Computed properties of RbNa3Mg4F12 (Im-3m)

RbNa3Mg4F12 was built from RbMgF3 (Pm-3m; itself a randomly generated crystal) by replacing 75% of the Rb by Na in an ordered pattern.

The geometry is from PBE (VASP, 520 eV cutoff) under symmetry constraints. Values from the machine-learned potential SevenNet-0 follow a separate relaxation.

Computing times, on virtual CPUs of a shared server
Method | k-points | One run
PBE (VASP) | 4×4×4 | 4 min on 1 CPU
SevenNet-0 | n/a | under 1 s on 1 CPU
One run is the wall time to compute the 20-atom cell from scratch, at fixed geometry with those k-points, plus any analysis of its bands, orbitals and charges, which differs between methods.

A machine-learned potential finds that this structure, once disturbed, distorts and gains at least 25 meV per atom.

The crystal is cubic (Im-3m). Its primitive cell in POSCAR format:
RbNa3Mg4F12
1.0
3.9902 3.9902 3.9902
-3.9902 3.9902 -3.9902
-3.9902 -3.9902 3.9902
F Mg Na Rb
12 4 3 1
Direct
0.2458 0.9915 0.7458
0.2458 0.5 0.2542
0.7542 0.0085 0.2542
0.7542 0.5 0.7458
0.5 0.2458 0.2542
0.5 0.7542 0.7458
0.9915 0.2458 0.7458
0.0085 0.7542 0.2542
0.2458 0.7542 0
0.2458 0.2458 0.4915
0.7542 0.7542 0.5085
0.7542 0.2458 0
0.5 0 0
0.5 0.5 0.5
0 0 0.5
0 0.5 0
0 0 0
0 0.5 0.5
0.5 0 0.5
0.5 0.5 0

Mg has 6 F at 2.00 Å.

Property | Method and value
Band gap (eV) | PBE gives 6.18
Formation energy (eV/atom) | PBE gives −3.213, SevenNet-0 gives −3.184
Volume per atom (Å³) | PBE gives 12.71, SevenNet-0 gives 12.80
Harmonic-mean electron mass (m_e) | PBE gives 0.538

In PBE the gap is direct in this ordered cell; the valence edge is mainly F p; the conduction edge is mainly Na s and F s.

At 0 K, SevenNet-0 finds it unstable, with imaginary vibration at the zone centre (down to 114i cm⁻¹).